Relaxed structures: amorphous SiO2/HfO2 with an oxide layer of 50% Bi and 50% Ti

Each slab has the added oxide between SiO2 below and HfO2 above. Learned potentials melted, quenched and relaxed it. DFT then relaxed only its middle, for up to 12 steps.

A slab (Bi4Hf24O110Si24Ti4), relaxed in r2SCAN:
166
Lattice="10.5 0 0 0 10.5 0 0 0 29" pbc="T T F"
O 2.17 0.05 5.13
O 9.89 1.242 5.09
O 4.675 0.869 5.155
O 7.197 1.579 5.332
O 4.207 8.718 5.492
O 5.341 3.475 5.611
Si 0.76 0.581 5.783
Si 3.661 10.243 5.76
Si 5.706 1.906 5.875
O 4.379 6.017 5.869
O 2.787 3.875 5.972
Si 8.631 1.666 6.083
Si 4.265 4.461 6.324
Si 4.683 7.5 6.482
O 0.191 9.733 6.489
O 0.354 4.46 6.64
O 1.183 1.843 6.708
O 8.65 3.185 6.672
O 6.298 7.531 6.744
Si 1.56 3.396 6.919
O 8.454 5.859 7.047
O 8.646 0.603 7.325
Si 9.352 4.511 7.276
O 3.704 10.429 7.385
O 5.608 1.663 7.492
Si 7.62 7.162 7.631
O 8.622 8.437 7.628
Si 9.533 9.768 7.632
O 3.813 7.754 7.838
O 4.452 4.374 7.949
Si 4.726 0.668 8.415
O 2.054 3.38 8.465
O 9.582 4.357 8.872
Si 3.582 3.405 9.023
O 1.882 6.231 9.122
O 7.066 6.832 9.123
O 10.174 10.111 9.081
Si 3.253 7.155 9.183
O 3.973 1.819 9.284
O 5.546 10.09 9.27
O 4.487 6.44 9.884
O 10.142 2.071 10.113
O 2.502 8.273 10.128
Si 9.732 3.627 10.317
Si 5.997 6.734 10.336
Si 1.223 7.214 10.296
Si 10.38 0.498 10.409
O 10.241 7.694 10.367
O 3.668 3.997 10.514
Si 5.543 9.734 10.859
O 1.382 0.195 10.96
O 8.292 3.74 11.057
O 5.908 8.177 11.103
O 0.338 4.291 11.335
O 6.295 5.499 11.317
O 4.069 10.147 11.374
O 9.349 0.048 11.599
O 6.705 0.076 11.561
Si 2.711 0.401 11.844
O 1.575 6.551 11.793
Si 3.597 3.434 12.03
Si 7.645 4.905 12.001
O 8.601 6.176 12.018
O 2.919 1.969 12.056
Si 8.003 0.143 12.526
Si 1.156 5.099 12.48
Bi 9.709 7.729 12.628
O 5.009 3.369 12.764
O 2.55 4.373 12.849
O 7.834 1.516 13.343
O 2.497 10.312 13.363
O 7.36 4.255 13.454
O 8.133 9.338 13.507
Ti 6.416 2.637 13.761
O 0.407 5.642 13.8
Bi 2.798 7.946 13.816
O 5.108 1.062 13.939
Ti 3.677 0.65 14.739
O 8.98 7.131 14.75
O 0.948 8.537 14.768
O 1.701 1.333 15.27
O 2.667 6.62 15.349
O 3.953 9.289 15.273
O 6.466 2.811 15.563
Hf 8.393 8.816 15.583
Ti 0.797 10.236 15.591
O 9.508 0.021 15.655
Hf 0.193 6.288 15.818
O 1.888 4.348 15.946
O 6.491 8.863 15.985
O 3.914 1.849 16.191
Bi 7.352 5.198 16.172
O 9.458 4.943 16.438
Si 4.972 8.855 16.514
Ti 2.102 2.735 16.59
O 4.993 4.616 16.772
Hf 3.264 5.608 16.964
O 4.663 7.374 17.099
O 9.486 7.815 17.063
Hf 5.401 2.678 17.29
O 1.2 10.046 17.285
Bi 8.818 1.843 17.354
O 6.819 0.989 17.605
O 4.653 9.951 17.63
O 1.331 6.488 17.661
O 0.699 2.667 17.763
O 7.207 3.709 17.875
O 7.148 6.554 17.902
O 3.143 3.437 18.113
O 9.232 0.02 18.489
Hf 8.874 7.293 18.925
O 3.599 6.163 18.956
Hf 5.518 6.879 19.041
Hf 0.697 10.278 19.203
O 2.464 1.082 19.271
O 7.547 8.635 19.447
Hf 3.896 10.24 19.437
Hf 7.309 0.184 19.473
Hf 1.64 3.048 19.52
O 8.947 5.332 19.512
O 2.356 8.902 19.544
O 8.11 2.033 19.609
Hf 1.83 6.874 19.553
O 10.485 8.316 19.842
O 5.397 1.196 19.852
Hf 7.632 3.972 19.85
O 1.151 4.995 20.008
O 5.897 5.096 19.983
O 5.076 8.595 19.991
O 0.233 1.635 20.05
O 3.82 3.334 21.578
O 9.071 3.327 21.575
O 3.813 6.843 21.582
O 9.065 6.837 21.575
O 3.811 10.341 21.579
O 9.061 10.338 21.573
O 1.098 3.335 21.767
O 6.348 3.336 21.767
O 1.091 6.837 21.774
O 6.34 6.838 21.776
O 1.089 10.338 21.773
O 6.339 10.336 21.775
Hf 5.227 1.588 22.062
Hf 10.477 1.587 22.059
Hf 5.231 5.085 22.063
Hf 10.482 5.083 22.058
Hf 5.224 8.589 22.068
Hf 10.476 8.588 22.06
Hf 2.564 3.335 23.161
Hf 7.815 3.332 23.158
Hf 2.562 6.837 23.164
Hf 7.815 6.835 23.16
Hf 2.56 10.338 23.164
Hf 7.812 10.336 23.16
O 3.855 1.588 23.536
O 9.105 1.582 23.533
O 3.859 5.086 23.532
O 9.11 5.082 23.526
O 3.853 8.593 23.54
O 9.105 8.587 23.53
O 1.413 1.591 23.588
O 6.665 1.589 23.588
O 1.418 5.085 23.587
O 6.67 5.083 23.588
O 1.413 8.588 23.587
O 6.665 8.586 23.59

A slab (Bi4Hf24O110Si24Ti4), relaxed in r2SCAN:
166
Lattice="10.5 0 0 0 10.5 0 0 0 29" pbc="T T F"
O 8.114 7.74 5.15
O 2.688 8.373 5.053
O 5.634 8.903 5.092
O 8.917 5.226 5.385
O 0.233 7.231 5.374
O 9.83 2.774 5.597
O 2.514 5.866 5.722
O 7.098 3.295 5.801
Si 9.237 6.753 5.812
Si 4.132 8.754 5.754
O 1.936 1.716 5.873
Si 1.753 7.309 5.9
Si 7.04 8.724 5.896
O 4.945 4.82 6.043
O 4.581 2.198 6.062
Si 8.638 3.799 6.098
O 7.721 10.191 6.116
Si 0.407 1.832 6.424
O 3.812 10.216 6.362
O 10.269 0.332 6.469
Si 5.612 3.394 6.466
Si 3.354 1.25 6.574
Si 3.883 5.871 6.618
O 4.424 7.41 6.642
Si 8.854 0.055 7.228
O 9.16 6.843 7.435
O 6.888 8.104 7.418
O 1.863 7.658 7.519
O 8.757 3.938 7.725
O 0.353 2.418 7.963
O 3.043 1.366 8.142
O 8.46 1.379 8.078
O 5.71 3.415 8.07
O 3.432 5.638 8.173
Si 8.254 7.881 8.29
O 9.001 9.326 8.273
Si 9.342 2.672 8.556
Si 2.546 6.866 8.797
Si 5.408 3.994 9.542
O 5.986 5.51 9.492
O 3.515 7.967 9.47
Si 3.349 2.084 9.571
O 3.809 3.649 9.663
O 7.797 7.382 9.753
O 1.601 6.165 9.897
O 4.633 1.31 10.155
O 9.199 2.732 10.159
O 5.444 9.531 10.507
O 2.067 2.041 10.559
Si 6.673 6.512 10.55
O 7.315 0.893 10.689
O 6.142 3.384 10.847
Si 4.342 8.4 10.773
Si 5.766 0.527 10.97
O 5.364 7.232 11.241
Si 8.577 1.727 11.298
Si 1.689 5.846 11.481
O 9.726 0.622 11.699
O 1.228 4.321 11.783
O 7.357 6.003 11.931
O 3.207 8.846 11.854
Si 2.027 2.873 11.976
O 3.195 5.923 12.147
O 0.994 7.197 12.138
O 5.532 0.809 12.584
O 3.476 3.05 12.628
O 8.208 2.539 12.659
Si 1.922 8.41 12.769
Bi 5.603 3.042 12.854
Si 0.186 0.618 12.997
O 1.165 1.912 12.969
O 1.043 9.721 13.12
O 6.715 8.764 13.263
Ti 6.788 6.994 13.401
Si 3.465 6.288 13.707
O 5.034 6.559 14.025
O 2.62 7.66 14.056
Ti 5.828 10.096 14.287
O 9.829 0.884 14.355
Ti 8.659 2.747 14.567
O 8.018 6.562 14.625
O 2.969 5.141 14.729
O 4.163 9.954 14.917
O 7.051 3.439 15.026
O 6.617 0.919 15.098
O 9.714 3.933 15.318
O 9.31 9.097 15.589
Bi 2.558 0.915 16.027
Hf 9.227 7.237 16.015
O 6.384 8.831 16.005
Ti 9.888 0.235 16.238
O 4.564 2.648 16.175
O 8.607 1.81 16.333
Hf 3.878 4.473 16.315
O 0.591 6.712 16.376
Bi 4.466 7.91 16.357
O 0.643 1.846 16.638
Hf 6.525 2.255 16.668
O 1.083 9.848 16.704
O 5.065 5.864 16.81
Hf 9.785 3.269 17.355
O 7.652 3.672 17.815
O 8.298 7.53 17.792
Hf 7.065 9.315 17.819
O 6.279 0.645 17.907
O 2.632 4.485 17.869
O 8.9 10.344 17.855
O 3.115 0.262 17.989
Hf 1.241 6.089 18.111
O 2.837 7.554 18.142
O 10.16 5 18.314
O 5.409 8.38 18.601
Hf 1.629 9.339 18.662
O 5.182 3.08 18.925
O 9.991 2.291 19.047
O 0.364 7.623 19.143
Bi 4.449 0.833 19.595
Hf 6.904 4.052 19.592
Hf 9.182 0.723 19.718
Hf 3.603 4.12 19.728
Hf 8.96 7.427 19.72
O 5.153 5.525 19.801
Hf 4.102 7.344 19.771
O 0.349 10.21 19.78
O 7.951 9.175 20.041
O 2.898 2.301 20.198
O 7.894 5.794 20.195
O 2.55 5.861 20.164
O 2.999 9.174 20.195
O 7.591 2.276 20.275
O 3.901 0.538 21.872
O 9.15 0.539 21.871
O 3.896 4.048 21.869
O 9.147 4.04 21.871
O 3.902 7.54 21.869
O 9.151 7.542 21.869
O 1.374 0.541 22.067
O 6.624 0.54 22.063
O 1.371 4.041 22.066
O 6.621 4.041 22.065
O 1.377 7.543 22.061
O 6.626 7.542 22.068
Hf 2.487 2.292 22.355
Hf 7.739 2.291 22.355
Hf 2.49 5.792 22.353
Hf 7.738 5.791 22.355
Hf 2.494 9.292 22.355
Hf 7.743 9.291 22.356
Hf 5.158 0.539 23.453
Hf 10.405 0.539 23.455
Hf 5.151 4.041 23.453
Hf 10.401 4.04 23.455
Hf 5.155 7.541 23.455
Hf 10.408 7.541 23.45
O 3.861 2.297 23.824
O 9.11 2.292 23.828
O 3.858 5.794 23.829
O 9.111 5.794 23.826
O 3.866 9.29 23.829
O 9.117 9.292 23.828
O 1.051 2.29 23.882
O 6.301 2.289 23.878
O 1.052 5.792 23.876
O 6.3 5.79 23.879
O 1.058 9.29 23.878
O 6.307 9.292 23.88

A slab (Bi4Hf24O110Si24Ti4), relaxed in r2SCAN:
166
Lattice="10.5 0 0 0 10.5 0 0 0 29" pbc="T T F"
O 8.064 9.692 5.028
O 6.904 7.275 5.269
O 8.141 2.042 5.469
O 1.685 6.778 5.539
O 9.667 7.594 5.543
O 1.143 9.414 5.532
O 4.306 6.373 5.665
Si 8.178 8.204 5.733
O 1.596 1.596 5.846
O 2.412 4.269 5.907
Si 8.206 0.493 6.022
Si 0.683 7.931 6.066
O 10.346 3.455 6.221
Si 2.838 5.842 6.192
Si 5.647 7.048 6.321
Si 0.858 0.258 6.414
O 9.749 0.4 6.537
Si 1.409 3.101 6.479
Si 8.802 3.103 6.545
O 8.108 4.556 6.72
O 6.993 0.261 7.117
O 5.395 8.51 7.05
O 7.948 8.412 7.353
O 6.148 6.028 7.469
O 0.767 7.976 7.697
O 2.857 6.079 7.786
Si 6.639 9.309 7.786
O 8.52 2.298 7.942
O 1.36 10.481 7.937
Si 7.375 5.182 8.038
O 1.627 2.932 8.066
Si 0.899 9.18 8.788
O 6.852 3.969 8.972
O 8.455 5.942 9.001
Si 2.541 6.831 9.259
O 6.35 9.497 9.331
Si 7.791 2.68 9.364
O 3.817 3.64 9.445
Si 2.434 2.843 9.459
O 2.212 8.441 9.469
O 6.71 1.588 9.846
O 10.248 9.455 9.839
O 1.321 6.058 10.045
O 2.522 1.302 10.068
O 3.794 6.576 10.209
O 6.275 6.656 10.178
Si 7.821 6.442 10.437
Si 6.686 0.097 10.456
O 1.348 3.476 10.497
O 8.772 3.067 10.614
Bi 4.976 5.016 10.696
O 8.639 7.708 10.982
O 8.166 10.35 11.006
Si 9.251 9.175 11.074
Si 1.26 4.917 11.171
O 7.83 5.276 11.599
O 5.656 10.394 11.64
Si 2.352 1.114 11.666
Si 8.958 4.138 11.857
O 10.326 4.997 11.861
O 0.82 1.04 12.206
O 3.087 2.402 12.306
O 3.145 10.327 12.263
O 2.403 4.928 12.397
O 9.893 9.358 12.533
Si 4.645 10.28 12.866
Si 3.086 3.699 13.237
Si 10.482 0.164 13.29
O 8.858 3.566 13.345
O 4.607 3.945 13.716
O 4.911 8.92 13.723
O 4.961 0.999 13.868
O 9.418 1.038 14.131
O 1.001 9.969 14.337
O 2.36 3.275 14.652
O 3.464 6.939 14.671
Hf 5.022 2.45 15.128
O 6.901 3.128 15.118
Si 4.222 8.305 15.056
Hf 8.94 2.774 15.161
Bi 6.611 5.249 15.719
O 3.18 9.359 15.744
Bi 2.24 5.943 16.021
Ti 1.397 9.576 16.008
Bi 7.688 10.09 16.028
O 0.125 3.604 16.078
O 5.314 7.933 16.204
Ti 1.759 2.61 16.296
O 1.029 7.729 16.297
O 3.594 1.705 16.461
O 4.849 4.285 16.458
O 5.949 0.92 16.551
O 1.03 0.957 16.593
O 8.415 4.511 16.603
O 8.697 1.358 16.719
O 9.73 9.437 16.806
O 2.423 3.558 17.701
Ti 4.618 1.041 17.804
O 3.55 6.257 17.851
O 6.89 9.198 17.884
Hf 9.918 4.472 18.005
O 0.869 5.961 18.043
O 6.096 5.936 18.081
O 1.356 9.548 18.145
Hf 10.13 0.593 18.22
Hf 5.045 7.899 18.235
Hf 10.404 7.914 18.17
O 4.247 9.756 18.301
O 5.452 2.743 18.41
Ti 4.679 4.503 18.383
O 0.136 2.612 18.471
O 8.925 6.545 18.504
O 8.424 1.144 19.302
O 3.284 1.256 19.308
O 9.368 9.328 19.286
O 8.421 4.124 19.361
Hf 1.876 2.749 19.584
Hf 7.408 5.952 19.633
Hf 2.233 6.164 19.618
Hf 7.062 2.58 19.657
O 3.5 7.885 19.746
Hf 2.587 9.806 19.651
Hf 7.498 9.797 19.666
O 3.434 4.432 19.765
O 0.876 7.732 20.034
O 6.366 7.846 19.995
O 0.906 0.817 20.068
O 6.075 0.795 20.12
O 6.03 4.444 20.118
O 0.828 4.495 20.121
O 2.033 2.631 21.736
O 7.288 2.628 21.745
O 2.037 6.127 21.736
O 7.288 6.121 21.741
O 2.033 9.624 21.736
O 7.282 9.631 21.743
O 4.758 2.627 21.93
O 10.009 2.631 21.941
O 4.761 6.127 21.938
O 10.009 6.131 21.933
O 4.756 9.63 21.938
O 10.002 9.627 21.928
Hf 0.618 0.877 22.216
Hf 5.873 0.879 22.228
Hf 0.624 4.381 22.222
Hf 5.875 4.377 22.224
Hf 0.622 7.881 22.218
Hf 5.871 7.879 22.224
Hf 3.285 2.627 23.32
Hf 8.536 2.628 23.331
Hf 3.285 6.126 23.324
Hf 8.538 6.128 23.326
Hf 3.282 9.627 23.323
Hf 8.536 9.627 23.325
O 1.986 0.877 23.689
O 4.427 0.882 23.749
O 7.239 0.882 23.704
O 9.681 0.873 23.744
O 1.987 4.383 23.699
O 4.429 4.373 23.744
O 7.239 4.377 23.703
O 9.683 4.383 23.749
O 1.989 7.879 23.693
O 4.431 7.877 23.749
O 7.242 7.877 23.695
O 9.684 7.88 23.746

A slab (Bi4Hf24O110Si24Ti4), relaxed in r2SCAN:
166
Lattice="10.5 0 0 0 10.5 0 0 0 29" pbc="T T F"
O 3.106 8.949 5.044
O 0.48 10.253 5.074
O 5.95 8.423 5.196
O 4.925 0.256 5.525
O 8.492 9.428 5.632
Si 4.584 9.181 5.722
O 8.967 1.576 5.774
Si 1.683 9.349 5.768
O 7.892 6.78 5.871
Si 9.61 0.079 5.952
Si 7.364 8.308 6.04
O 0.907 7.991 6.161
O 6.48 2.259 6.288
O 8.209 4.13 6.464
O 10.202 5.732 6.583
Si 5.309 1.259 6.729
Si 8.014 2.541 6.696
Si 8.597 5.654 6.814
O 3.987 2.076 7.098
O 2.145 10.183 7.079
Si 0.682 6.831 7.239
O 4.511 8.769 7.316
O 10.131 0.107 7.509
O 2.105 6.207 7.611
O 7.072 8.589 7.623
O 5.833 0.377 7.992
Si 1.116 0.447 8.073
O 1.533 2.036 8.058
O 8.243 2.182 8.268
Si 3.064 2.583 8.296
Si 5.747 9.278 8.262
O 3.358 4.165 8.363
O 8.265 6.064 8.364
O 0.012 7.313 8.644
Si 2.675 5.5 8.931
Si 9.066 7.067 9.381
O 3.939 6.405 9.463
O 1.219 10.361 9.552
O 3.564 1.918 9.694
O 5.494 8.651 9.703
O 8.25 8.425 9.796
Si 8.35 1.999 9.872
O 1.627 5.176 10.084
O 8.416 0.427 10.316
Si 4.343 7.687 10.339
O 3.05 8.637 10.406
O 7.042 2.722 10.521
O 9.633 2.675 10.629
Si 1.956 9.724 10.826
O 9.265 6.41 10.868
Si 8.023 9.517 10.979
Si 3.552 1.71 11.276
O 2.643 0.437 11.665
O 0.875 8.96 11.707
O 5.09 1.407 11.752
O 4.845 7.186 11.79
O 6.603 9.742 11.76
O 3.139 3.002 12.115
Bi 1.612 5.762 12.134
Ti 6.625 3.077 12.236
Si 9.753 3.059 12.225
O 8.85 8.789 12.201
O 5.718 4.625 12.348
Si 8.906 7.134 12.295
O 0.369 4.149 12.541
Si 5.905 0.345 12.704
O 8.282 3.667 12.732
O 7.479 6.633 12.86
Ti 5.703 6.261 13.127
O 9.814 1.744 13.204
O 10.241 6.92 13.219
O 6.997 1.406 13.27
O 3.218 5.102 13.554
Si 3.307 3.487 13.688
Bi 0.47 9.002 13.718
O 4.878 10.239 13.773
O 2.576 8.867 13.967
O 4.747 2.983 14.302
O 5.011 7.731 14.383
O 2.077 2.79 14.462
Si 4.054 9.062 14.537
Ti 8.583 1.773 14.681
O 5.95 5.563 15.117
O 8.508 10.482 15.094
O 8.794 7.499 15.189
O 7.335 2.92 15.498
Bi 9.37 5.418 15.474
O 0.987 5.692 15.507
Bi 1.317 1.582 15.916
O 9.896 2.38 15.852
Hf 5.604 3.712 15.951
Ti 8.649 8.983 16.113
O 3.409 4.305 16.241
O 4.091 9.293 16.158
Si 2.35 5.573 16.326
O 3.27 6.884 16.344
Hf 5.256 7.062 16.335
O 10.475 8.935 16.522
O 6.889 8.375 16.714
O 8.896 5.566 17.521
O 5.065 2.712 17.728
O 5.385 5.368 17.695
O 1.996 2.503 17.781
O 1.925 5.298 17.926
O 1.811 10.459 18.004
Hf 3.574 9.382 18.169
O 8.703 9.884 18.162
O 5.369 10.473 18.183
Hf 3.456 3.79 18.298
Hf 0.322 9.042 18.447
O 4.969 7.864 18.528
Hf 6.818 9.055 18.614
O 2.147 8.042 18.846
O 10.268 7.332 19.309
O 7.233 2.206 19.39
Hf 8.824 5.841 19.434
Hf 5.404 1.441 19.535
O 10.431 2.163 19.484
O 7.298 7.331 19.489
Hf 8.812 1.085 19.616
Hf 1.743 1.323 19.568
Hf 5.557 6.128 19.558
Hf 1.571 6.273 19.626
O 3.54 2.441 19.843
O 3.598 5.257 19.941
O 3.538 10.326 20.005
O 7.058 4.908 20.07
O 0.076 4.972 20.101
O 0.123 10.227 20.076
O 7.036 10.308 20.163
O 1.82 0.972 21.705
O 5.321 0.972 21.708
O 8.821 0.973 21.708
O 1.822 6.224 21.714
O 5.321 6.22 21.711
O 8.825 6.224 21.711
O 1.825 3.696 21.903
O 5.324 3.693 21.905
O 8.825 3.696 21.908
O 1.825 8.945 21.906
O 5.325 8.943 21.903
O 8.823 8.945 21.905
Hf 0.074 4.811 22.196
Hf 3.575 4.81 22.193
Hf 7.074 4.808 22.193
Hf 0.073 10.059 22.189
Hf 3.575 10.057 22.188
Hf 7.075 10.059 22.191
Hf 1.824 2.221 23.291
Hf 5.323 2.221 23.294
Hf 8.824 2.221 23.294
Hf 1.823 7.474 23.299
Hf 5.323 7.472 23.295
Hf 8.823 7.473 23.295
O 0.073 0.926 23.661
O 3.573 0.926 23.659
O 7.074 0.925 23.665
O 0.076 3.367 23.718
O 3.573 3.367 23.718
O 7.072 3.367 23.72
O 0.073 6.178 23.669
O 3.575 6.176 23.667
O 7.074 6.176 23.664
O 0.073 8.62 23.718
O 3.575 8.618 23.719
O 7.072 8.618 23.719

A slab (Bi4Hf24O110Si24Ti4), relaxed in r2SCAN:
166
Lattice="10.5 0 0 0 10.5 0 0 0 29" pbc="T T F"
O 5.563 3.87 5.047
O 8.309 4.967 5.062
O 2.836 3.386 5.282
O 0.028 6.51 5.321
O 0.514 9.245 5.437
O 0.252 3.848 5.545
O 1.137 1.319 5.739
Si 7.028 4.199 5.749
Si 9.777 5.136 5.783
O 6.629 0.207 5.942
Si 4.324 3.213 5.924
O 9.182 0.542 5.961
O 7.637 2.713 5.957
Si 1.472 2.885 6.018
O 4.456 1.588 6.052
O 4.326 9.26 6.101
Si 0.607 7.782 6.151
Si 0.201 0.11 6.272
Si 5.103 0.162 6.494
Si 7.81 1.194 6.457
O 2.194 7.564 6.469
O 6.644 5.121 7.044
Si 3.623 8.075 7.04
O 4.365 4.037 7.346
O 4.559 6.758 7.254
O 9.522 5.233 7.371
O 10.154 7.907 7.474
O 1.792 2.909 7.61
Si 5.218 5.362 7.812
O 0.399 10.289 7.894
O 5.194 0.178 8.101
O 7.838 1.337 8.059
O 3.38 8.829 8.465
Si 10.381 8.952 8.707
Si 9.495 4.801 8.931
Si 1.723 3.358 9.13
O 8.294 3.749 9.218
Si 4.408 9.807 9.256
Si 7.791 2.214 9.392
O 0.272 3.956 9.393
O 5.553 5.515 9.374
O 9.024 9.378 9.499
O 2.789 4.485 9.613
O 6.273 2.363 9.912
O 9.541 6.138 9.86
O 0.737 8.241 9.866
O 1.904 2.055 10.033
O 5.357 8.884 10.166
O 3.603 0.18 10.33
O 8.538 1.292 10.485
Si 0.136 6.983 10.741
Si 8.678 10.213 10.846
Si 5.56 5.72 10.982
Si 3 1.486 11.054
Si 2.666 5.142 11.107
O 1.479 6.199 11.096
O 4.202 2.531 11.343
Si 5.781 2.782 11.383
O 4.028 5.927 11.447
O 6.42 6.988 11.499
Si 6.09 8.592 11.586
O 7.402 9.529 11.554
O 6.133 4.353 11.675
O 9.83 10.215 11.987
O 2.317 4.018 12.2
O 9.998 7.419 12.153
O 2.296 1.146 12.452
O 6.42 1.858 12.531
O 10.152 2.176 12.76
O 5.26 8.947 12.949
Ti 0.935 3.356 13.222
O 10.428 4.868 13.183
Si 9.807 0.7 13.302
Bi 1.969 9.654 13.335
Ti 10.303 6.527 13.758
O 8.363 0.825 14.02
Si 7.031 1.741 14.041
O 0.374 0.029 14.308
O 5.603 5.919 14.38
O 1.332 7.428 14.354
O 8.554 6.471 14.484
Bi 3.665 2.309 14.649
O 7.204 3.266 14.554
Ti 7.128 5.159 14.605
O 3.347 0.067 14.72
O 1.638 2.94 14.791
O 5.987 0.838 14.923
Hf 5.145 9.521 14.86
O 0.119 5.6 15.82
O 6.487 8.33 15.782
O 3.418 5.803 15.875
Hf 1.74 6.702 16.238
Hf 5.166 6.617 16.345
O 3.953 8.418 16.289
O 7.097 5.583 16.367
O 3.889 2.687 16.618
Hf 8.984 6.511 16.595
O 10.338 8.031 16.658
Bi 7.128 9.317 17.791
O 1.89 5.132 18.043
O 4.974 5.354 17.987
O 2.018 7.685 18.049
O 9.185 5.17 18.07
O 5.14 10.453 18.074
Bi 0.244 3.569 18.205
Hf 3.693 3.758 18.219
O 1.849 10.178 18.226
O 9.231 10.383 18.23
O 8.436 7.597 18.397
O 5.571 7.796 18.364
Hf 0.178 8.948 18.429
Hf 3.665 9.021 18.428
O 2.138 2.654 18.95
O 7.459 1.877 19.304
O 4.821 2.72 19.401
Hf 5.608 1.021 19.737
O 10.323 2.017 19.729
Hf 1.927 6.335 19.733
Hf 1.718 0.934 19.808
Ti 8.833 0.874 19.785
Hf 8.987 6.174 19.778
Hf 5.257 6.276 19.753
O 0.165 7.442 19.815
O 3.604 7.607 19.949
O 0.187 4.892 20.173
O 3.603 5.035 20.198
O 7.108 5.482 20.192
O 7.183 10.052 20.213
O 3.623 10.407 20.16
O 0.194 10.088 20.282
O 1.889 0.882 21.87
O 5.394 0.879 21.869
O 8.892 0.883 21.871
O 1.898 6.132 21.884
O 5.397 6.131 21.884
O 8.899 6.136 21.89
O 1.893 3.605 22.075
O 5.396 3.604 22.072
O 8.895 3.608 22.078
O 1.897 8.852 22.067
O 5.396 8.85 22.068
O 8.896 8.855 22.076
Hf 3.646 9.969 22.35
Hf 0.146 4.723 22.371
Hf 3.645 4.72 22.364
Hf 7.145 4.723 22.369
Hf 0.147 9.97 22.352
Hf 7.145 9.968 22.354
Hf 1.892 2.13 23.458
Hf 5.394 2.13 23.457
Hf 8.892 2.13 23.459
Hf 1.899 7.386 23.465
Hf 5.396 7.384 23.466
Hf 8.899 7.387 23.472
O 0.141 0.835 23.827
O 3.644 0.837 23.822
O 7.142 0.836 23.826
O 0.154 6.089 23.847
O 3.649 6.089 23.838
O 7.146 6.089 23.844
O 0.143 3.277 23.893
O 3.643 3.278 23.887
O 7.142 3.277 23.891
O 0.15 8.533 23.886
O 3.647 8.534 23.886
O 7.145 8.532 23.887
